Relaxed structures from a DFT study of Al on Hf's site in HfO2 (P21/c)

They can include metastable forms and reference structures, such as a clean host or a free molecule. Learned potentials proposed many of the starting structures, and made any amorphous part.

A periodic cell (AlHf47O96, net moment 1 μB), relaxed in HSE06:
144
Lattice="-4.2489 10.3633 -5.2169 4.2489 10.3633 5.2169 11.0918 -5.1816 -5.2374" pbc="T T T"
Hf 7.744 5.395 -8.926
O 6.179 6.531 -7.947
O 6.65 3.847 -7.723
O 6.645 9.062 -7.726
O 8.475 0.871 -7.062
O 8.477 6.042 -7.037
O 3.379 6.068 -7.025
O 8.452 11.247 -7.05
Hf 5.087 4.963 -6.753
Hf 5.081 10.178 -6.769
Hf 7.307 2.369 -6.319
Hf 2.191 7.568 -6.303
Hf 7.304 7.558 -6.325
O 9.017 -1.7 -6.023
O 9.025 3.417 -6
O 3.909 3.465 -6.025
O 9.01 8.639 -6.026
O -1.207 8.652 -6.012
O 3.912 8.676 -6.026
O 10.793 1.26 -5.367
O 5.741 11.63 -5.374
O 10.852 11.615 -5.357
O 10.856 -3.918 -5.346
O 5.752 1.264 -5.34
O 0.629 6.438 -5.332
O 5.74 6.444 -5.333
O 10.857 6.393 -5.339
O 0.621 11.621 -5.331
O 6.218 3.932 -5.113
O 1.101 9.105 -5.088
O 6.229 9.104 -5.115
O 11.23 3.81 -5.006
O 8.093 6.804 -4.457
O 8.1 1.711 -4.446
Al 9.736 2.562 -4.426
O 2.942 6.903 -4.426
O -2.175 12.077 -4.415
O 2.935 12.078 -4.437
O 8.048 12.084 -4.44
Hf 9.761 13.167 -4.154
Hf 9.774 -2.363 -4.148
Hf 4.647 2.804 -4.14
Hf -0.469 7.989 -4.125
Hf 4.644 8.013 -4.144
Hf 9.774 7.977 -4.143
Hf -0.471 13.178 -4.118
Hf 4.648 13.162 -4.13
Hf 6.896 0.242 -3.714
Hf 11.952 0.265 -3.715
Hf 11.95 5.333 -3.692
Hf 1.756 5.4 -3.697
Hf 6.82 5.413 -3.72
Hf 1.745 10.592 -3.686
Hf 6.887 10.587 -3.721
Hf 11.981 10.575 -3.722
Hf 6.881 15.77 -3.681
O 8.678 4.102 -3.462
O 8.595 -0.862 -3.425
O 3.481 4.311 -3.412
O -1.646 9.474 -3.384
O 3.465 9.492 -3.409
O 8.58 9.46 -3.418
O 3.473 14.664 -3.415
O 8.591 14.674 -3.411
O 10.42 1.506 -2.849
O 5.307 1.345 -2.73
O 0.195 6.522 -2.724
O 5.314 6.512 -2.748
O 10.394 6.518 -2.734
O 0.188 11.703 -2.712
O 5.315 11.694 -2.744
O 10.411 11.687 -2.746
O 5.312 16.887 -2.72
O 5.788 -1.325 -2.495
O 0.669 3.847 -2.498
O 5.806 3.858 -2.511
O 0.664 9.045 -2.451
O 5.783 9.02 -2.505
O 10.902 9.026 -2.512
O 0.663 14.218 -2.493
O 5.78 14.212 -2.478
O 11.015 4.033 -2.312
O 7.648 6.032 -1.883
O 2.509 0.879 -1.816
O 7.611 0.881 -1.826
O 2.5 6.064 -1.811
O 12.772 6.108 -1.841
O 7.623 11.234 -1.824
O 2.519 11.252 -1.825
O 2.509 16.429 -1.824
Hf 4.22 -0.213 -1.523
Hf -0.898 4.96 -1.534
Hf 4.205 4.967 -1.523
Hf 9.398 4.97 -1.47
Hf -0.919 10.109 -1.472
Hf 4.222 10.141 -1.529
Hf 9.339 10.145 -1.537
Hf -0.917 15.33 -1.533
Hf 4.217 15.326 -1.519
Hf 1.326 2.378 -1.086
Hf 6.436 2.378 -1.094
Hf 11.539 2.421 -1.14
Hf 6.467 7.539 -1.105
Hf 1.306 7.566 -1.063
Hf 11.573 7.559 -1.103
Hf 1.321 12.722 -1.076
Hf 6.441 12.736 -1.092
Hf 1.325 17.922 -1.089
O 3.042 3.466 -0.8
O 8.163 3.47 -0.846
O 13.288 3.468 -0.808
O 8.166 8.639 -0.81
O 3.018 8.669 -0.79
O 3.033 13.829 -0.802
O 4.887 6.439 -0.133
O 10.009 6.441 -0.108
O 4.879 11.613 -0.125
O 0.242 3.939 0.111
O 5.351 3.924 0.109
O 5.359 9.095 0.102
O 10.468 9.116 0.106
O 0.226 14.273 0.115
O 5.348 14.283 0.117
O 0.251 19.471 0.119
O 10.442 3.923 0.169
O 2.086 6.877 0.777
O 7.209 6.876 0.769
O 12.309 6.903 0.791
O 2.066 12.056 0.792
O 7.191 12.075 0.79
O 2.075 17.253 0.79
Hf 3.79 7.99 1.078
Hf 8.91 7.999 1.085
Hf 3.767 13.153 1.08
Hf 6.009 5.395 1.519
Hf 6.008 10.574 1.518
O 2.589 4.312 1.814
O 2.611 9.474 1.817
O 7.722 9.483 1.806
O 2.601 14.661 1.804
O 4.439 6.517 2.487
O 4.452 11.695 2.49
O 4.928 9.031 2.716
Hf 3.354 10.155 3.693

A periodic cell (AlHf47O96, charge +1, net moment 2 μB), relaxed in HSE06:
144
Lattice="-4.2489 10.3633 -5.2169 4.2489 10.3633 5.2169 11.0918 -5.1816 -5.2374" pbc="T T T"
Hf 7.739 5.397 -8.929
O 6.176 6.542 -7.948
O 6.65 3.845 -7.725
O 6.634 9.086 -7.719
O 8.469 0.855 -7.053
O 8.471 6.045 -7.042
O 3.374 6.064 -7.026
O 8.446 11.204 -7.033
Hf 5.084 4.962 -6.755
Hf 5.048 10.146 -6.749
Hf 7.307 2.366 -6.318
Hf 2.174 7.561 -6.305
Hf 7.299 7.561 -6.323
O 9.025 -1.741 -6.053
O 9.031 3.417 -6.008
O 3.917 3.458 -6.032
O -1.208 8.647 -6.013
O 9.012 8.63 -6.027
O 3.903 8.666 -6.024
O 10.841 -3.925 -5.351
O 10.793 1.258 -5.367
O 10.875 6.408 -5.362
O 5.742 11.604 -5.364
O 10.848 11.611 -5.355
O 5.753 1.262 -5.337
O 0.622 6.438 -5.333
O 5.736 6.437 -5.33
O 0.62 11.622 -5.335
O 6.228 3.93 -5.112
O 1.097 9.104 -5.084
O 6.219 9.085 -5.105
O 11.221 3.826 -4.961
Al 9.738 2.565 -4.451
O 8.093 6.791 -4.457
O 8.103 1.719 -4.444
O 2.935 6.903 -4.428
O -2.187 12.082 -4.419
O 2.938 12.082 -4.439
O 8.055 12.06 -4.417
Hf 9.77 -2.366 -4.153
Hf 4.644 2.803 -4.141
Hf -0.474 7.988 -4.122
Hf 4.634 8.002 -4.134
Hf 9.768 7.971 -4.15
Hf -0.478 13.177 -4.129
Hf 4.651 13.161 -4.138
Hf 9.775 13.163 -4.141
Hf 12.002 5.39 -3.762
Hf 6.894 0.248 -3.716
Hf 11.956 0.265 -3.717
Hf 1.757 5.402 -3.699
Hf 6.808 5.409 -3.727
Hf 1.742 10.592 -3.689
Hf 6.874 10.56 -3.698
Hf 11.984 10.57 -3.723
Hf 6.884 15.768 -3.682
O 8.603 -0.848 -3.433
O 8.76 4.109 -3.434
O 3.486 4.319 -3.415
O 8.574 9.445 -3.412
O -1.646 9.483 -3.391
O 3.464 9.494 -3.409
O 3.48 14.668 -3.433
O 8.593 14.673 -3.419
O 10.465 1.638 -2.855
O 10.389 6.48 -2.753
O 5.305 1.347 -2.729
O 0.193 6.519 -2.722
O 5.32 6.513 -2.747
O 0.186 11.707 -2.724
O 5.311 11.696 -2.741
O 10.413 11.682 -2.741
O 5.31 16.887 -2.722
O 5.785 -1.322 -2.495
O 0.674 3.847 -2.505
O 5.81 3.86 -2.514
O 5.776 9.023 -2.497
O 10.897 9.007 -2.519
O 0.665 14.219 -2.503
O 5.786 14.21 -2.499
O 0.657 9.046 -2.437
O 11.101 4.014 -2.306
O 7.636 6.03 -1.869
O 2.497 0.876 -1.814
O 7.612 0.882 -1.826
O 12.688 6.011 -1.822
O 2.501 6.069 -1.811
O 7.618 11.221 -1.814
O 2.51 11.251 -1.82
O 2.506 16.421 -1.825
Hf 4.213 -0.212 -1.522
Hf -0.9 4.958 -1.54
Hf 4.204 4.965 -1.523
Hf 9.339 5.014 -1.451
Hf -0.928 10.12 -1.482
Hf 4.212 10.147 -1.526
Hf 9.339 10.142 -1.536
Hf -0.903 15.32 -1.531
Hf 4.22 15.329 -1.531
Hf 11.575 2.337 -1.074
Hf 1.319 2.377 -1.088
Hf 6.426 2.376 -1.097
Hf 1.31 7.56 -1.063
Hf 6.453 7.556 -1.092
Hf 11.557 7.562 -1.099
Hf 1.327 12.743 -1.101
Hf 6.443 12.736 -1.096
Hf 1.328 17.915 -1.089
O 8.163 3.475 -0.86
O 13.28 3.446 -0.807
O 3.038 3.464 -0.808
O 8.165 8.636 -0.807
O 3.014 8.67 -0.788
O 3.045 13.83 -0.814
O 4.883 6.442 -0.132
O 9.988 6.45 -0.108
O 4.877 11.617 -0.122
O 0.234 3.941 0.112
O 5.348 3.925 0.102
O 10.456 3.932 0.129
O 5.358 9.096 0.103
O 10.472 9.113 0.102
O 0.228 14.272 0.109
O 5.36 14.289 0.105
O 0.241 19.467 0.115
O 2.085 6.88 0.784
O 7.203 6.883 0.774
O 12.296 6.912 0.791
O 2.076 12.087 0.792
O 7.183 12.082 0.794
O 2.067 17.258 0.796
Hf 3.791 7.988 1.079
Hf 8.903 8.007 1.091
Hf 3.793 13.171 1.074
Hf 6.007 5.397 1.514
Hf 6.002 10.579 1.52
O 2.588 4.317 1.807
O 2.628 9.496 1.8
O 7.717 9.491 1.805
O 2.61 14.669 1.793
O 4.435 6.513 2.489
O 4.431 11.696 2.495
O 4.923 9.027 2.721
Hf 3.36 10.139 3.696

A periodic cell (AlHf47O96, net moment 1 μB), relaxed in HSE06:
144
Lattice="-4.2489 10.3633 -5.2169 4.2489 10.3633 5.2169 11.0918 -5.1816 -5.2374" pbc="T T T"
Hf 7.743 5.395 -8.928
O 6.178 6.532 -7.949
O 6.649 3.847 -7.725
O 6.644 9.063 -7.728
O 8.474 0.872 -7.065
O 8.451 11.247 -7.052
O 8.476 6.042 -7.039
O 3.378 6.068 -7.027
Hf 5.086 4.963 -6.755
Hf 5.08 10.178 -6.771
Hf 7.306 2.369 -6.321
Hf 2.19 7.568 -6.305
Hf 7.303 7.558 -6.327
O 9.016 -1.7 -6.025
O 9.024 3.418 -6.001
O 3.908 3.465 -6.027
O 9.009 8.639 -6.028
O -1.208 8.653 -6.014
O 3.911 8.676 -6.028
O 10.792 1.26 -5.369
O 5.74 11.63 -5.376
O 10.851 11.615 -5.359
O 10.854 -3.918 -5.348
O 5.751 1.265 -5.342
O 0.628 6.439 -5.334
O 5.739 6.444 -5.335
O 10.856 6.393 -5.341
O 0.62 11.621 -5.333
O 6.217 3.932 -5.115
O 1.099 9.106 -5.09
O 6.228 9.104 -5.117
O 11.229 3.81 -5.008
O 8.092 6.804 -4.459
O 8.099 1.711 -4.448
Al 9.735 2.562 -4.427
O 2.941 6.903 -4.428
O -2.176 12.077 -4.417
O 2.934 12.079 -4.439
O 8.047 12.085 -4.442
Hf 9.773 -2.363 -4.15
Hf 9.76 13.168 -4.156
Hf 4.646 2.804 -4.143
Hf -0.471 7.989 -4.127
Hf 4.643 8.013 -4.146
Hf 9.773 7.977 -4.145
Hf -0.473 13.178 -4.12
Hf 4.647 13.162 -4.132
Hf 6.895 0.242 -3.716
Hf 11.95 0.265 -3.717
Hf 11.949 5.333 -3.694
Hf 1.755 5.401 -3.699
Hf 6.818 5.414 -3.722
Hf 1.744 10.592 -3.688
Hf 6.886 10.587 -3.723
Hf 11.98 10.575 -3.724
Hf 6.879 15.77 -3.683
O 8.677 4.102 -3.463
O 8.594 -0.862 -3.427
O 3.48 4.311 -3.414
O -1.647 9.474 -3.386
O 3.464 9.492 -3.411
O 8.579 9.46 -3.42
O 3.472 14.664 -3.417
O 8.59 14.674 -3.414
O 10.418 1.506 -2.851
O 5.305 1.345 -2.732
O 0.194 6.522 -2.726
O 5.313 6.512 -2.75
O 10.393 6.519 -2.736
O 0.186 11.703 -2.714
O 5.314 11.694 -2.746
O 10.41 11.688 -2.748
O 5.31 16.887 -2.722
O 5.787 -1.325 -2.497
O 0.668 3.848 -2.5
O 5.805 3.858 -2.514
O 0.663 9.045 -2.453
O 5.782 9.02 -2.507
O 10.901 9.026 -2.514
O 0.662 14.218 -2.495
O 5.778 14.213 -2.48
O 11.014 4.034 -2.314
O 7.647 6.033 -1.885
O 2.508 0.879 -1.818
O 7.61 0.881 -1.828
O 2.499 6.064 -1.813
O 12.771 6.108 -1.843
O 7.622 11.234 -1.826
O 2.518 11.253 -1.827
O 2.508 16.429 -1.826
Hf 4.219 -0.212 -1.525
Hf -0.9 4.96 -1.536
Hf 4.204 4.967 -1.525
Hf 9.397 4.971 -1.472
Hf -0.92 10.109 -1.474
Hf 4.22 10.141 -1.531
Hf 9.338 10.145 -1.539
Hf -0.918 15.33 -1.535
Hf 4.216 15.326 -1.521
Hf 1.325 2.378 -1.088
Hf 6.435 2.378 -1.096
Hf 11.538 2.421 -1.142
Hf 6.466 7.539 -1.107
Hf 1.305 7.566 -1.065
Hf 11.572 7.56 -1.105
Hf 1.32 12.723 -1.078
Hf 6.44 12.736 -1.094
Hf 1.324 17.923 -1.091
O 3.041 3.467 -0.802
O 8.162 3.471 -0.848
O 13.287 3.468 -0.81
O 8.165 8.639 -0.812
O 3.017 8.669 -0.792
O 3.032 13.83 -0.804
O 4.886 6.44 -0.135
O 10.008 6.441 -0.11
O 4.878 11.613 -0.127
O 0.241 3.939 0.109
O 5.35 3.925 0.107
O 5.358 9.095 0.1
O 10.467 9.116 0.104
O 0.225 14.273 0.113
O 5.347 14.283 0.115
O 0.25 19.471 0.117
O 10.441 3.923 0.167
O 2.085 6.877 0.775
O 7.208 6.876 0.767
O 12.308 6.903 0.789
O 2.064 12.057 0.79
O 7.19 12.076 0.788
O 2.074 17.253 0.787
Hf 3.789 7.99 1.076
Hf 8.909 7.999 1.083
Hf 3.766 13.153 1.078
Hf 6.008 5.395 1.517
Hf 6.007 10.575 1.516
O 2.588 4.312 1.812
O 2.61 9.474 1.815
O 7.721 9.483 1.804
O 2.6 14.662 1.802
O 4.438 6.518 2.485
O 4.451 11.696 2.488
O 4.927 9.031 2.714
Hf 3.353 10.155 3.691

A periodic cell (AlHf47O96, charge -1), relaxed in HSE06:
144
Lattice="-4.2489 10.3633 -5.2169 4.2489 10.3633 5.2169 11.0918 -5.1816 -5.2374" pbc="T T T"
Hf 7.741 5.398 -8.929
O 6.178 6.533 -7.961
O 6.647 3.85 -7.731
O 6.639 9.068 -7.729
O 8.471 0.864 -7.07
O 8.45 11.247 -7.055
O 8.471 6.041 -7.035
O 3.375 6.062 -7.04
Hf 5.089 4.966 -6.752
Hf 5.079 10.177 -6.766
Hf 7.305 2.362 -6.324
Hf 2.201 7.561 -6.309
Hf 7.299 7.561 -6.324
O 9.011 -1.701 -6.026
O 9.01 3.422 -6.021
O 3.905 3.469 -6.026
O 9.017 8.643 -6.042
O -1.206 8.65 -6.017
O 3.919 8.66 -6.028
O 10.859 -3.919 -5.353
O 10.793 1.263 -5.357
O 5.757 6.427 -5.353
O 10.852 6.406 -5.351
O 5.739 11.618 -5.36
O 10.852 11.615 -5.363
O 5.738 1.255 -5.348
O 0.63 6.439 -5.334
O 0.621 11.616 -5.338
O 6.221 3.908 -5.121
O 1.103 9.1 -5.093
O 6.227 9.102 -5.117
O 11.227 3.834 -5.027
O 8.083 1.704 -4.459
O 2.95 6.887 -4.433
O 8.071 6.875 -4.45
O -2.176 12.08 -4.418
O 2.932 12.062 -4.428
O 8.051 12.082 -4.437
Al 9.625 2.724 -4.337
Hf 9.766 -2.364 -4.155
Hf 9.763 13.17 -4.156
Hf 4.653 2.808 -4.141
Hf -0.47 7.991 -4.128
Hf 4.673 7.97 -4.143
Hf 9.774 7.983 -4.15
Hf -0.475 13.186 -4.126
Hf 4.642 13.164 -4.129
Hf 6.896 0.241 -3.724
Hf 11.922 0.284 -3.72
Hf 6.977 5.325 -3.714
Hf 11.943 5.336 -3.701
Hf 1.753 5.401 -3.693
Hf 1.751 10.579 -3.688
Hf 6.882 10.585 -3.722
Hf 11.981 10.572 -3.726
Hf 6.871 15.76 -3.707
O 8.703 4.185 -3.451
O 8.588 -0.87 -3.424
O 3.468 4.302 -3.415
O -1.644 9.481 -3.393
O 3.471 9.467 -3.411
O 8.588 9.479 -3.428
O 3.464 14.659 -3.399
O 8.589 14.673 -3.423
O 10.396 1.505 -2.819
O 10.412 11.691 -2.751
O 5.304 1.332 -2.74
O 0.187 6.522 -2.725
O 5.343 6.487 -2.749
O 10.422 6.536 -2.743
O 0.191 11.703 -2.721
O 5.312 11.686 -2.738
O 5.308 16.875 -2.731
O 5.787 -1.339 -2.5
O 5.793 3.838 -2.51
O 0.665 3.85 -2.493
O 0.658 9.04 -2.457
O 5.789 9.011 -2.51
O 10.902 9.035 -2.516
O 0.659 14.218 -2.499
O 5.778 14.209 -2.483
O 11.062 4.012 -2.327
O 7.658 6.027 -1.859
O 2.51 0.874 -1.82
O 7.605 0.874 -1.827
O 2.498 6.067 -1.814
O 12.782 6.108 -1.845
O 2.517 11.242 -1.824
O 7.619 11.232 -1.824
O 2.508 16.428 -1.821
Hf 9.373 4.905 -1.557
Hf 4.225 -0.218 -1.534
Hf -0.902 4.97 -1.52
Hf 4.218 4.975 -1.543
Hf -0.923 10.109 -1.472
Hf 4.219 10.128 -1.536
Hf 9.337 10.142 -1.542
Hf -0.923 15.332 -1.546
Hf 4.217 15.325 -1.52
Hf 1.33 2.381 -1.091
Hf 6.437 2.374 -1.093
Hf 11.54 2.415 -1.133
Hf 6.463 7.524 -1.122
Hf 11.559 7.545 -1.113
Hf 1.28 7.562 -1.05
Hf 1.319 12.722 -1.085
Hf 6.439 12.733 -1.092
Hf 1.323 17.923 -1.092
O 3.047 3.465 -0.809
O 8.145 3.46 -0.79
O 13.301 3.459 -0.814
O 8.165 8.631 -0.824
O 3.011 8.664 -0.79
O 3.033 13.826 -0.805
O 4.883 6.44 -0.136
O 10.006 6.422 -0.131
O 4.877 11.609 -0.127
O 0.237 3.937 0.113
O 5.35 3.927 0.107
O 5.358 9.094 0.094
O 10.467 9.109 0.099
O 0.232 14.276 0.107
O 5.345 14.282 0.116
O 0.257 19.472 0.116
O 10.446 3.9 0.153
O 2.08 6.886 0.785
O 7.201 6.876 0.768
O 12.306 6.895 0.782
O 2.064 12.059 0.785
O 7.191 12.074 0.787
O 2.074 17.256 0.788
Hf 3.787 7.993 1.071
Hf 8.913 7.982 1.068
Hf 3.764 13.154 1.08
Hf 6.008 5.396 1.516
Hf 6.011 10.571 1.511
O 2.584 4.321 1.8
O 2.621 9.487 1.806
O 7.725 9.476 1.795
O 2.604 14.665 1.799
O 4.441 6.52 2.481
O 4.458 11.698 2.485
O 4.931 9.031 2.711
Hf 3.354 10.155 3.685
